Relaxed crystal structures

ReTe2 (P-1), relaxed in r2SCAN+rVV10:
{"group": "P-1", "cell": {"a": 7.038, "b": 7.219, "c": 7.36, "alpha": 73.8, "beta": 75.53, "gamma": 60.46}, "sites": [["Re", "2i", 0.1887, 0.798, 0.0043], ["Re", "2i", 0.2499, 0.1787, -0.01], ["Te", "2i", 0.8663, 0.8832, 0.2945], ["Te", "2i", 0.3843, 0.8366, 0.256], ["Te", "2i", 0.8842, 0.394, 0.215], ["Te", "2i", 0.3834, 0.3638, 0.1875]]}
